Relaxed structures: Pnnm In4Se3(010) on F-43m GaAs(100)

2 cells of In4Se3(010) on 6 of GaAs(100), with [001] along [01-1]; the film is strained by −2.2% and −3.1% in the plane and +3.2% along its normal. The learned potential PET-MAD placed the film on the substrate, for up to three pairs of terminations. DFT then relaxed up to 6 Å on each side of the interface, with the rest of the substrate held and the rest of the film rigid, and the same atoms of each slab alone.

The interface (48 As, 48 Ga, 48 In and 36 Se atoms), relaxed in r2SCAN+rVV10:
180
Lattice="0 7.9899 0 -11.9848 -3.9949 0 0 0 64" pbc="T T F"
Ga -7.989 -0.001 7.7
Ga -3.994 3.994 7.7
Ga 0.001 7.989 7.7
As -7.993 -2.287 7.795
As -3.998 1.708 7.795
As -7.996 2.286 7.795
As -0.006 2.286 7.795
As -0.003 5.703 7.795
As -4.001 6.281 7.795
Ga -9.991 -2 9.303
Ga -5.997 -1.999 9.302
Ga -9.992 1.996 9.302
Ga -5.996 1.995 9.303
Ga -2.002 1.996 9.302
Ga -2.001 5.99 9.303
As -9.986 -0.004 10.749
As -1.996 -0.004 10.749
As -5.991 3.991 10.749
As -5.995 -0.003 10.75
As -9.99 3.992 10.75
As -2 3.992 10.75
Ga -7.99 0 12.158
Ga -3.995 0 12.158
Ga 0 0 12.158
Ga -7.99 3.995 12.158
Ga -3.995 3.995 12.158
Ga 0 3.995 12.158
As -7.99 -1.998 13.57
As -7.99 1.998 13.57
As -3.995 1.998 13.57
As 0 1.998 13.57
As -3.995 5.992 13.57
As 0 5.992 13.57
Ga -9.987 -1.998 14.982
Ga -5.992 -1.997 14.982
Ga -9.987 1.997 14.982
Ga -5.992 1.998 14.982
Ga -1.997 1.998 14.982
Ga -1.997 5.992 14.982
As -9.987 0 16.395
As -5.992 0 16.395
As -1.997 0 16.395
As -9.987 3.995 16.395
As -5.992 3.995 16.395
As -1.997 3.995 16.395
Ga -7.99 0 17.807
Ga -3.995 0 17.807
Ga 0 0 17.807
Ga -7.99 3.995 17.807
Ga -3.995 3.995 17.807
Ga 0 3.995 17.807
As -7.99 -1.998 19.22
As -7.99 1.998 19.22
As -3.995 1.998 19.22
As 0 1.998 19.22
As -3.995 5.992 19.22
As 0 5.992 19.22
Ga -9.987 -1.998 20.632
Ga -5.992 -1.997 20.632
Ga -9.987 1.997 20.632
Ga -5.992 1.998 20.632
Ga -1.997 1.998 20.632
Ga -1.997 5.992 20.632
As -9.987 0 22.044
As -5.992 0 22.044
As -1.997 0 22.044
As -9.987 3.995 22.044
As -5.992 3.995 22.044
As -1.997 3.995 22.044
Ga -7.986 3.994 23.444
Ga -7.984 -0.001 23.453
Ga -3.996 0 23.466
Ga -3.996 3.995 23.475
Ga -0.002 3.993 23.454
Ga -0.003 7.988 23.469
As -7.956 -2.004 24.856
As -7.956 2.002 24.856
As -3.983 1.991 24.885
As -0.019 2.008 24.878
As -3.983 5.998 24.885
As -0.02 5.978 24.878
Ga -9.964 -2.033 26.233
Ga -9.964 2.026 26.232
Ga -5.986 2.023 26.325
Ga -5.986 5.965 26.325
Ga -1.996 2.023 26.357
Ga -1.996 5.965 26.357
As -9.826 -0.004 27.71
As -10.281 3.991 27.733
As -6.301 -0.002 27.824
As -5.698 3.994 27.842
As -2.332 3.994 27.825
As -1.725 -0.001 27.854
Ga -4.01 -0.001 27.997
Ga -7.981 3.993 28.244
Ga -0.095 3.996 28.496
In -8.782 -1.785 29.945
In -8.78 1.775 29.94
Se -11.632 -1.927 30.308
Se -11.63 1.908 30.315
In -11.771 3.989 31.972
In -11.65 -0.013 32.105
Se -9.027 -0.012 32.709
Se -9.159 3.984 32.675
In -9.091 -2.049 34.52
In -1.017 -0.023 34.456
In -9.091 2.025 34.518
In -0.994 3.97 34.487
Se -5.63 -0.009 34.817
Se -5.612 3.986 34.814
Se -11.539 -2.04 35.616
Se -11.539 1.993 35.612
In -3.332 -0.016 35.98
In -3.317 3.979 35.978
In -6.856 -2.012 36.172
In -6.856 1.995 36.172
Se -3.121 1.979 37.734
Se -3.121 5.973 37.734
In -0.095 3.897 38.06
In -0.095 7.892 38.06
Se -9.184 -0.01 38.152
Se -9.184 3.985 38.152
In -5.649 2 38.68
In -5.649 5.995 38.68
In -9.075 -2.007 39.869
In -9.075 1.988 39.869
Se -5.555 0.003 40.397
Se -5.555 3.998 40.397
In -2.655 0.098 40.492
In -2.655 4.093 40.492
Se -11.605 -1.981 40.824
Se -11.605 2.014 40.824
In -7.64 -2.043 42.235
In -7.64 1.952 42.235
In -11.439 0.016 42.607
In -11.439 4.011 42.607
Se -3.024 1.979 42.93
Se -3.024 5.974 42.93
Se -9.011 -0.024 43.595
Se -9.011 3.971 43.595
In -5.45 2.006 43.92
In -5.45 6.001 43.92
In -1.649 -0.023 44.286
In -1.649 3.972 44.286
Se -5.61 0.006 45.702
Se -5.61 4.001 45.702
In -8.643 -1.907 46.033
In -8.643 2.088 46.033
Se -11.534 -1.998 46.122
Se -11.534 1.997 46.122
In -3.08 -0.013 46.654
In -3.08 3.982 46.654
In -11.638 -0.002 47.839
In -11.638 3.993 47.839
Se -3.189 1.982 48.371
Se -3.189 5.977 48.371
In -6.09 1.906 48.458
In -6.09 5.901 48.458
Se -9.109 -0.022 48.793
Se -9.109 3.973 48.793
In -0.886 -0.022 50.307
In -0.886 3.973 50.307
In -9.32 -2.017 50.575
In -9.32 1.978 50.575
Se -5.699 -0.032 50.912
Se -5.699 3.963 50.912
Se -11.677 -2.018 51.665
Se -11.677 1.977 51.665
In -3.212 -0.019 51.801
In -3.212 3.976 51.801
In -7.057 -2.029 52.185
In -7.057 1.966 52.185
Se -3.174 1.976 53.648
Se -3.174 5.971 53.648
In -5.76 1.969 54.635
In -5.76 5.964 54.635
In -2.647 -0.02 55.987
In -2.647 3.975 55.987
Se -5.518 -0.029 56.304
Se -5.518 3.966 56.304

The strained slab of Pnnm In4Se3(010) alone (48 In and 36 Se atoms), relaxed in r2SCAN+rVV10:
84
Lattice="0 7.9899 0 -11.9848 -3.9949 0 0 0 40.32" pbc="T T F"
Se -11.477 -2.033 7.123
Se -11.476 1.962 7.123
In -8.627 -2.028 7.457
In -8.626 1.966 7.458
In -11.68 -0.035 8.79
In -11.68 3.96 8.79
Se -9.08 -0.031 9.748
Se -9.08 3.964 9.748
In -0.997 -0.042 11.231
In -0.997 3.953 11.231
In -9.119 -2.028 11.605
In -9.119 1.966 11.604
Se -5.588 -0.024 11.726
Se -5.588 3.971 11.727
Se -11.601 -2.039 12.486
Se -11.6 1.956 12.487
In -3.253 -0.029 12.858
In -3.253 3.966 12.858
In -6.785 -2.022 13.09
In -6.785 1.973 13.09
Se -3.057 1.967 14.633
Se -3.057 5.962 14.633
In -0.031 3.885 14.959
In -0.031 7.88 14.959
Se -9.121 -0.022 15.05
Se -9.121 3.973 15.05
In -5.586 1.989 15.578
In -5.586 5.984 15.578
In -9.012 -2.019 16.768
In -9.012 1.976 16.768
Se -5.491 -0.009 17.296
Se -5.491 3.986 17.296
In -2.592 0.086 17.391
In -2.592 4.081 17.391
Se -11.541 -1.992 17.722
Se -11.541 2.002 17.722
In -7.577 -2.054 19.134
In -7.577 1.941 19.134
In -11.375 0.004 19.506
In -11.375 3.999 19.506
Se -2.96 1.967 19.828
Se -2.96 5.962 19.828
Se -8.947 -0.036 20.494
Se -8.947 3.959 20.494
In -5.386 1.994 20.818
In -5.386 5.989 20.818
In -1.586 -0.034 21.184
In -1.586 3.961 21.184
Se -5.547 -0.005 22.6
Se -5.547 3.989 22.6
In -8.58 -1.919 22.932
In -8.58 2.076 22.932
Se -11.471 -2.01 23.02
Se -11.471 1.985 23.02
In -3.017 -0.025 23.553
In -3.017 3.97 23.553
In -11.575 -0.014 24.737
In -11.575 3.981 24.737
Se -3.125 1.971 25.269
Se -3.125 5.965 25.269
In -6.027 1.895 25.356
In -6.027 5.89 25.356
Se -9.046 -0.033 25.692
Se -9.046 3.962 25.692
In -0.823 -0.033 27.206
In -0.823 3.962 27.206
In -9.256 -2.029 27.473
In -9.256 1.966 27.473
Se -5.636 -0.044 27.81
Se -5.636 3.951 27.81
Se -11.614 -2.029 28.564
Se -11.614 1.966 28.564
In -3.149 -0.031 28.7
In -3.149 3.964 28.7
In -6.994 -2.041 29.083
In -6.994 1.954 29.083
Se -3.11 1.964 30.546
Se -3.11 5.959 30.546
In -5.696 1.958 31.533
In -5.696 5.953 31.533
In -2.583 -0.032 32.886
In -2.583 3.963 32.886
Se -5.455 -0.04 33.202
Se -5.455 3.955 33.202

The interface (48 As, 48 Ga, 48 In and 36 Se atoms), relaxed in r2SCAN+rVV10:
180
Lattice="0 7.9899 0 -11.9848 -3.9949 0 0 0 64" pbc="T T F"
As -7.987 -2.018 7.411
As -11.982 1.977 7.411
As -3.993 1.977 7.411
Ga -9.488 -2.001 9.197
Ga -6.496 -2.001 9.203
Ga -10.491 1.994 9.203
Ga -5.493 1.994 9.197
Ga -2.501 1.994 9.203
Ga -1.498 5.989 9.197
As -9.986 -0.004 10.524
As -5.993 -0.001 10.523
As -1.997 -0.004 10.524
As -9.988 3.994 10.523
As -5.992 3.991 10.524
As -1.998 3.994 10.523
Ga -7.99 0.022 11.956
Ga -3.996 -0.021 11.955
Ga 0 0.022 11.956
Ga -7.991 3.974 11.955
Ga -3.995 4.017 11.956
Ga -0.001 3.974 11.955
As -7.99 -1.998 13.371
As -7.99 1.998 13.371
As -3.995 1.998 13.371
As 0 1.998 13.371
As -3.995 5.992 13.371
As 0 5.992 13.371
Ga -9.987 -1.998 14.783
Ga -5.992 -1.997 14.783
Ga -9.987 1.997 14.783
Ga -5.992 1.998 14.783
Ga -1.997 1.998 14.783
Ga -1.997 5.992 14.783
As -9.987 0 16.196
As -5.992 0 16.196
As -1.997 0 16.196
As -9.987 3.995 16.196
As -5.992 3.995 16.196
As -1.997 3.995 16.196
Ga -7.99 0 17.608
Ga -3.995 0 17.608
Ga 0 0 17.608
Ga -7.99 3.995 17.608
Ga -3.995 3.995 17.608
Ga 0 3.995 17.608
As -7.99 -1.998 19.021
As -7.99 1.998 19.021
As -3.995 1.998 19.021
As 0 1.998 19.021
As -3.995 5.992 19.021
As 0 5.992 19.021
Ga -9.987 -1.998 20.433
Ga -5.992 -1.997 20.433
Ga -9.987 1.997 20.433
Ga -5.992 1.998 20.433
Ga -1.997 1.998 20.433
Ga -1.997 5.992 20.433
As -9.987 0 21.846
As -5.992 0 21.846
As -1.997 0 21.846
As -9.987 3.995 21.846
As -5.992 3.995 21.846
As -1.997 3.995 21.846
Ga -7.99 0 23.258
Ga -3.995 0 23.258
Ga 0 0 23.258
Ga -7.99 3.995 23.258
Ga -3.995 3.995 23.258
Ga 0 3.995 23.258
As -4.007 1.987 24.645
As -7.979 -1.993 24.666
As -7.993 1.997 24.674
As 0.001 1.998 24.68
As -3.97 6.003 24.676
As -0.027 5.989 24.684
Ga -9.962 -1.953 26.082
Ga -5.98 -1.967 26.06
Ga -2.031 1.94 26.062
Ga -10.002 1.979 26.078
Ga -5.983 2.024 26.073
Ga -2.002 5.996 26.157
As -2.057 3.915 27.446
As -5.978 0.02 27.5
As -10.001 4.018 27.465
As -5.875 4.045 27.5
As -10.088 0 27.569
As -1.963 0.017 27.557
Ga -7.938 3.612 28.625
Ga -8.024 0.493 28.72
Ga -3.978 -0.053 28.972
Ga -0.187 3.791 28.973
Ga -11.911 3.923 29.012
Ga -3.895 4.005 29.059
As -11.64 -2.069 30.399
As -7.554 2.108 30.449
As -4.46 5.999 30.41
Se -4.018 1.932 30.462
In -0.443 5.862 30.463
In -9.905 2.396 31.563
In -1.79 1.193 31.893
Se -2.583 6.424 31.894
In -11.566 -0.178 32.397
Se -9.113 0.182 33.338
Se -10.16 4.244 33.423
In -1.225 0.364 34.629
In -1.311 4.05 34.616
Se -5.858 0.213 35.129
In -9.514 2.243 35.149
Se -5.852 4.159 35.092
In -9.363 -1.826 35.163
Se -0.071 6.145 35.847
Se -11.841 -1.788 36.084
In -3.503 0.178 36.267
In -3.554 4.156 36.292
In -6.961 -1.822 36.48
In -7.087 2.198 36.505
Se -3.359 2.172 38.063
Se -3.359 6.167 38.063
In -0.333 0.095 38.389
In -0.333 4.09 38.389
Se -9.423 0.184 38.48
Se -9.423 4.179 38.48
In -5.888 -1.801 39.009
In -5.888 2.194 39.009
In -9.314 -1.814 40.198
In -9.314 2.181 40.198
Se -5.793 0.197 40.726
Se -5.793 4.191 40.726
In -2.894 0.291 40.821
In -2.894 4.286 40.821
Se -11.843 -1.787 41.153
Se -11.843 2.208 41.153
In -7.879 -1.849 42.564
In -7.879 2.146 42.564
In -11.677 -3.786 42.936
In -11.677 0.209 42.936
Se -3.262 2.173 43.258
Se -3.262 6.168 43.258
Se -9.249 0.169 43.924
Se -9.249 4.164 43.924
In -5.688 -1.796 44.248
In -5.688 2.199 44.248
In -1.888 0.171 44.614
In -1.888 4.166 44.614
Se -5.849 0.2 46.031
Se -5.849 4.195 46.031
In -8.882 -1.714 46.362
In -8.882 2.281 46.362
Se -11.773 -1.805 46.451
Se -11.773 2.19 46.451
In -3.319 0.18 46.983
In -3.319 4.175 46.983
In -11.877 -3.803 48.168
In -11.877 0.191 48.168
Se -3.427 2.176 48.7
Se -3.427 6.171 48.7
In -6.329 -1.895 48.786
In -6.329 2.1 48.786
Se -9.348 0.172 49.122
Se -9.348 4.167 49.122
In -1.125 0.172 50.636
In -1.125 4.167 50.636
In -9.558 -1.824 50.903
In -9.558 2.171 50.903
Se -5.938 0.161 51.24
Se -5.938 4.156 51.24
Se -11.915 -1.824 51.994
Se -11.915 2.171 51.994
In -3.451 0.175 52.13
In -3.451 4.17 52.13
In -7.296 -1.835 52.514
In -7.296 2.16 52.514
Se -3.412 2.17 53.976
Se -3.412 6.165 53.976
In -5.998 -1.832 54.963
In -5.998 2.163 54.963
In -2.885 0.173 56.316
In -2.885 4.168 56.316
Se -5.757 0.165 56.633
Se -5.757 4.16 56.633
